Relaxed structures from a DFT study of amorphous Mo65C35; melt-quenched

They can include metastable forms, forms that only their symmetry keeps from distorting, and reference structures, such as a clean host or a free molecule. Many lattices were held, and may come from another functional. Learned potentials proposed many of the starting structures, and made any amorphous part.

A cell of the glass (49 C and 91 Mo atoms), relaxed in PBEsol with its volume free:
140
Lattice="11.9555 0 0 0 11.9555 0 0 0 11.9555" pbc="T T T"
C 8.066 11.352 0.035
C 5.834 6.15 0.396
Mo 8.355 3.077 0.456
Mo 1.899 1.734 0.636
Mo 9.709 0.621 0.85
Mo 4.75 1.872 0.844
Mo 9.698 7.667 0.765
C 11.607 6.673 0.999
Mo 0.614 8.492 1.015
C 11.94 0.495 1.082
Mo 11.397 2.584 1.092
Mo 1.304 5.291 1.052
C 3.396 0.214 1.159
Mo 5.804 8.106 1.234
Mo 10.349 5.052 1.297
Mo 7.676 5.801 1.388
Mo 10.808 10.44 1.422
Mo 4.839 10.695 1.419
Mo 1.578 11.114 1.44
Mo 7.202 0.819 1.553
Mo 7.869 10.004 1.563
C 1.21 3.34 1.844
C 7.876 7.888 1.896
C 3.131 5.563 1.956
C 8.572 4.037 2.195
Mo 3.003 7.629 2.237
Mo 3.173 3.5 2.269
Mo 5.133 5.697 2.336
C 6.515 11.123 2.601
C 4.474 8.984 2.731
C 4.786 2.188 2.866
Mo 3.29 0.63 3.14
Mo 6.607 3.223 3.114
C 1.344 8.416 3.09
Mo 11.85 0.811 3.236
Mo 9.408 2.461 3.211
Mo 11.734 6.847 3.165
Mo 9.469 8.453 3.315
C 6.93 5.343 3.42
Mo 9.271 11.473 3.437
Mo 11.947 3.912 3.516
C 7.834 1.292 3.633
C 1.482 11.44 3.629
Mo 0.034 9.865 3.66
Mo 9.109 5.293 3.755
Mo 7.051 7.382 3.791
Mo 5.899 0.627 4.011
Mo 5.947 9.785 4.016
Mo 2.882 9.883 3.964
Mo 2.949 5.355 4.206
C 0.779 2.351 4.51
C 0.924 5.529 4.579
C 10.119 6.917 4.593
Mo 4.437 7.634 4.649
C 10.112 9.911 4.613
Mo 4.132 2.722 4.774
C 10.13 3.806 4.761
Mo 5.556 5.136 4.984
Mo 1.562 7.586 5.076
C 6.223 2.881 5.211
Mo 1.712 0.815 5.385
C 3.939 0.786 5.498
C 4.27 9.723 5.45
C 6.72 11.287 5.519
Mo 11.04 2.209 5.728
Mo 11.158 5.504 5.739
Mo 10.951 11.52 5.701
Mo 8.401 0.868 5.755
Mo 8.382 9.843 5.779
C 6.902 8.275 5.879
Mo 10.826 8.35 5.903
Mo 1.467 3.784 5.958
Mo 8.44 6.745 6.043
C 3.554 4.19 6.067
C 7.172 2.565 6.249
Mo 1.066 9.965 6.375
Mo 8.823 3.999 6.477
C 6.972 5.235 6.542
Mo 5.766 0.893 6.756
Mo 5.825 9.883 6.805
Mo 3.452 11.217 6.845
Mo 3.137 5.973 6.944
C 9.304 11.327 6.934
Mo 3.314 8.553 7.011
Mo 5.725 6.898 7.067
Mo 5.334 3.798 7.298
Mo 3.21 2.013 7.386
C 0.329 5.281 7.471
Mo 0.573 7.459 7.87
Mo 0.836 0.245 7.957
Mo 11.369 3.4 8.085
Mo 10.45 9.869 8.054
Mo 10.243 0.733 8.213
Mo 10.234 5.957 8.242
Mo 7.78 8.34 8.179
Mo 7.723 2.366 8.326
C 0.505 9.922 8.349
Mo 7.738 11.238 8.301
C 4.121 7.165 8.403
Mo 7.463 5.228 8.547
C 2.956 0.175 8.743
C 9.349 3.904 8.724
C 6.304 9.695 8.826
C 6.405 0.804 8.866
C 3.519 3.572 8.917
Mo 1.741 4.742 8.882
Mo 2.39 10.058 9.063
Mo 5.03 11.277 9.15
C 6.285 3.767 9.278
Mo 4.687 5.378 9.32
C 8.562 6.739 9.345
C 8.766 9.751 9.379
C 11.826 1.765 9.466
Mo 2.028 1.978 9.648
Mo 2.438 7.226 9.707
Mo 5.101 2.187 9.813
Mo 4.988 8.427 9.813
Mo 9.824 2.304 10.214
Mo 9.714 8.136 10.204
Mo 0.303 9.042 10.233
Mo 7.642 0.847 10.643
Mo 9.298 5.175 10.626
Mo 6.953 6.941 10.745
Mo 9.854 10.88 10.721
Mo 0.307 3.706 10.786
Mo 11.813 6.397 10.841
Mo 7.098 9.794 10.819
Mo 0.139 0.188 10.946
C 1.825 5.534 10.947
Mo 3.269 11.72 11.04
C 3.464 1.84 11.154
Mo 3.222 3.883 11.172
C 4.842 10.181 11.216
C 1.555 10.441 11.221
Mo 6.145 4.34 11.384
C 6.533 2.158 11.744
C 10.265 3.68 11.689
Mo 3.064 8.969 11.682
C 10.78 9.217 11.731
Mo 3.793 6.328 11.866

A cell of the glass (49 C and 91 Mo atoms), relaxed in PBEsol with its volume free:
140
Lattice="11.9429 0 0 0 11.9429 0 0 0 11.9429" pbc="T T T"
Mo 4.574 2.089 0.015
C 5.478 0.213 0.072
Mo 11.152 8.289 0.203
Mo 7.077 3.205 0.536
Mo 2.68 6.501 0.502
C 10.111 6.224 0.592
Mo 0.178 5.403 0.691
Mo 9.096 11.343 0.746
Mo 5.522 7.477 0.857
Mo 8.28 8.616 0.968
Mo 11.572 1.678 1.072
Mo 3.851 11.356 1.161
Mo 2.247 3.357 1.268
C 2.197 8.445 1.344
C 4.849 9.452 1.324
Mo 1.195 10.359 1.256
C 7.891 0.97 1.43
Mo 8.068 5.82 1.384
Mo 4.846 4.802 1.624
C 11.173 11.617 1.593
C 8.646 3.912 1.795
C 5.322 2.793 1.919
Mo 5.947 0.876 2.105
Mo 9.408 2.117 2.197
C 4.01 6.607 2.325
C 8.403 10.135 2.378
Mo 10.286 7.183 2.488
Mo 1.933 1.117 2.599
Mo 0.807 7.883 2.643
C 11.858 5.638 2.714
Mo 10.625 9.935 2.728
Mo 6.211 9.933 2.799
C 2.603 11.042 2.755
Mo 2.114 5.447 2.928
Mo 3.67 8.541 2.898
Mo 6.99 3.356 3.158
Mo 6.458 7.059 3.23
Mo 0.095 3.458 3.271
Mo 9.717 4.727 3.382
C 8.498 6.661 3.401
Mo 8.238 11.905 3.437
C 2.145 3.286 3.519
C 5.962 5.037 3.605
Mo 11.319 0.588 3.68
Mo 4.111 2.702 3.757
C 6.213 11.687 3.91
Mo 8.494 8.756 4.018
Mo 4.089 11.752 4.082
Mo 1.339 10.327 4.195
Mo 4.257 5.958 4.376
C 6.439 8.8 4.462
C 11.28 10.605 4.646
Mo 11.916 6.137 4.688
Mo 9.183 2.292 4.908
C 11.462 2.345 4.892
C 4.099 7.828 5.048
Mo 1.698 1.798 5.12
Mo 6.216 1.454 5.183
C 9.213 4.349 5.242
Mo 1.921 7.825 5.164
Mo 10.91 8.59 5.416
C 3.952 1.29 5.521
Mo 6.012 4.154 5.539
Mo 2.17 4.571 5.474
Mo 8.941 6.453 5.537
Mo 9.51 11.264 5.54
Mo 4.005 9.709 5.691
Mo 6.633 10.559 5.652
Mo 11.177 4.149 6.07
Mo 6.159 7.587 6.083
C 1.986 9.85 6.091
C 7.458 2.582 6.293
C 4.177 4.922 6.261
C 10.787 6.578 6.397
C 7.088 5.686 6.482
Mo 11.137 1.291 6.635
Mo 0.152 10.78 6.703
Mo 3.924 2.898 6.817
Mo 8.453 9.102 6.894
Mo 2.619 0.041 6.977
Mo 3.728 6.854 7.014
Mo 8.388 4.163 7.099
C 8.096 11.25 7.127
Mo 5.091 0.301 7.303
Mo 0.709 6.694 7.318
C 10.586 9.506 7.371
Mo 1.212 2.756 7.599
Mo 8.045 1.382 7.904
C 0.273 4.637 7.967
Mo 2.37 9.131 8.006
Mo 5.158 9.297 7.992
Mo 5.497 5.092 8.066
Mo 7.719 6.608 8.24
Mo 10.17 7.506 8.162
C 5.608 7.265 8.322
C 1.376 10.978 8.433
Mo 9.802 11.232 8.444
C 10.195 1.301 8.469
Mo 10.567 3.389 8.626
Mo 2.324 4.978 8.63
C 2.424 7.092 8.6
C 4.067 3.652 8.811
C 9.461 5.393 8.875
C 8.245 8.653 8.891
Mo 0.363 0.72 9.043
C 6.353 0.772 9.036
Mo 7.141 10.719 8.961
Mo 11.81 9.526 9.191
Mo 3.07 1.847 9.299
Mo 5.755 2.688 9.57
C 3.846 9.581 9.721
Mo 8.158 3.927 9.771
Mo 11.484 5.575 9.762
Mo 4.131 7.142 9.878
C 10.875 7.743 10.119
C 5.275 9.703 10.14
Mo 4.732 11.781 10.102
Mo 6.719 8.132 10.201
Mo 1.222 7.476 10.278
Mo 2.162 10.753 10.304
Mo 9.93 1.44 10.486
C 8.986 11.447 10.499
Mo 9.288 9.377 10.551
Mo 0.752 3.272 10.666
Mo 3.6 4.392 10.748
Mo 9.108 6.556 10.746
C 1.527 5.338 10.92
Mo 6.34 5.382 10.917
C 11.939 1.267 11.007
Mo 7.279 0.805 11.073
C 8.497 2.552 11.262
C 2.683 2.651 11.255
C 0.825 9.406 11.276
Mo 11.391 11.156 11.377
C 4.543 5.964 11.698
Mo 1.916 0.862 11.756
C 7.319 7.016 11.816
Mo 3.434 9.044 11.8
Mo 9.896 4.061 11.898
Mo 6.275 10.225 11.919

A cell of the glass (49 C and 91 Mo atoms), relaxed in PBEsol with its volume free:
140
Lattice="11.9484 0 0 0 11.9484 0 0 0 11.9484" pbc="T T T"
C 6.894 6.006 0.031
C 9.266 4.438 0.3
C 2.936 4.518 0.4
C 11.196 0.237 0.453
Mo 8.028 1.341 0.475
Mo 2.063 9.002 0.727
Mo 0.831 4.284 0.867
Mo 3.062 6.5 0.943
Mo 5.162 8.904 0.851
Mo 0.593 1.67 1.13
Mo 10.845 8.36 1.149
Mo 2.924 11.866 1.091
Mo 5.26 1.916 1.219
Mo 7.851 7.619 1.439
C 6.504 0.291 1.503
Mo 7.549 4.476 1.504
Mo 7.73 10.624 1.471
Mo 10.3 5.792 1.569
Mo 0.075 10.723 1.691
C 3.016 1.825 1.771
Mo 10.139 3.117 1.835
C 9.852 10.253 1.824
C 5.589 3.89 1.853
Mo 5.355 6.078 1.902
C 3.653 9.941 1.878
Mo 9.945 0.538 2.155
Mo 3.565 3.791 2.182
Mo 0.95 6.795 2.302
C 0.707 8.841 2.489
C 9.104 9.163 2.499
C 6.049 7.937 2.561
C 8.377 6.005 2.715
Mo 5.178 11.222 2.725
C 0.109 2.867 2.869
Mo 7.268 1.624 2.985
Mo 4.067 8.192 3.205
Mo 2.182 10.237 3.32
Mo 0.725 0.56 3.534
C 9.144 2.07 3.621
Mo 7.284 9.215 3.695
Mo 3.53 1.237 3.757
Mo 11.402 4.89 3.796
Mo 9.651 7.353 3.763
Mo 10.483 10.149 3.867
Mo 5.774 3.76 4.006
Mo 8.728 4.28 3.957
C 1.372 5.646 4.012
Mo 6.745 6.459 4.047
C 6.746 11.175 4.131
C 3.705 3.36 4.231
Mo 3.43 5.598 4.172
Mo 1.568 3.34 4.282
Mo 8.704 11.868 4.535
Mo 10.883 2.207 4.71
Mo 0.917 7.861 4.66
C 2.831 8.923 4.743
C 2.43 11.771 4.811
C 9.873 5.644 5.027
Mo 5.945 0.845 5.139
C 10.831 8.609 5.373
C 6.987 8.105 5.487
C 11.752 9.737 5.492
Mo 8.088 2.501 5.669
Mo 5.741 9.903 5.734
Mo 3.585 7.46 5.881
Mo 1.399 1.251 5.995
Mo 8.776 9.073 5.969
Mo 1.743 10.165 6.017
Mo 4.065 2.745 6.149
C 6.112 3.011 6.14
Mo 1.205 5.359 6.097
Mo 8.146 6.32 6.087
Mo 11.144 11.686 6.139
C 9.427 0.974 6.192
C 0.451 3.255 6.235
C 3.324 4.955 6.379
Mo 5.427 5.248 6.38
Mo 10.441 4.205 6.456
Mo 10.776 6.854 6.498
Mo 3.91 11.88 6.687
C 6.163 11.522 6.896
Mo 5.932 7.836 7.298
Mo 8.261 11.089 7.426
C 2.797 1.485 7.469
C 9.846 0.74 7.555
Mo 1.344 7.532 7.61
Mo 11.353 9.337 7.577
Mo 6.218 1.437 7.831
Mo 2.173 3.476 7.766
Mo 7.095 4.032 7.816
C 7.196 6.207 7.905
Mo 11.541 2.082 8.005
Mo 3.463 9.105 8
C 1.432 9.631 8.044
Mo 3.346 6.176 8.132
Mo 1.544 11.694 8.377
C 10.671 7.276 8.538
Mo 8.575 8.181 8.461
Mo 8.933 2.465 8.58
C 10.511 3.893 8.567
C 3.649 11.125 8.611
Mo 0.12 5.29 8.74
Mo 9.184 5.51 8.696
Mo 5.71 10.491 8.772
Mo 10.583 11.333 8.959
Mo 4.791 3.973 9.066
C 6.6 8.535 9.091
Mo 3.762 1.246 9.293
C 11.927 7.35 9.35
C 8.869 10.187 9.496
C 0.073 0.742 9.573
C 5.796 0.493 9.678
C 2.935 3.199 9.674
Mo 6.514 6.514 9.86
Mo 7.883 0.111 9.97
C 4.541 5.895 9.961
Mo 1.198 9.055 10.017
Mo 1.06 2.427 10.297
Mo 10.421 8.68 10.256
Mo 3.943 7.858 10.427
C 8.383 2.164 10.528
Mo 2.54 5.148 10.468
Mo 6.129 2.292 10.608
Mo 3.402 10.63 10.564
Mo 7.738 4.239 10.749
Mo 10.542 3.982 10.751
C 0.53 4.572 10.752
C 5.221 9.616 10.822
Mo 10.415 1.399 10.924
Mo 7.372 9.285 10.851
C 2.541 0.618 11.027
C 2.103 7.406 11.144
Mo 0.759 11.45 11.137
Mo 9.014 6.563 11.264
Mo 0.175 6.641 11.354
Mo 5.756 11.515 11.606
Mo 3.205 2.52 11.723
Mo 5.138 4.677 11.709
Mo 9.709 10.77 11.672
C 9.086 8.592 11.904
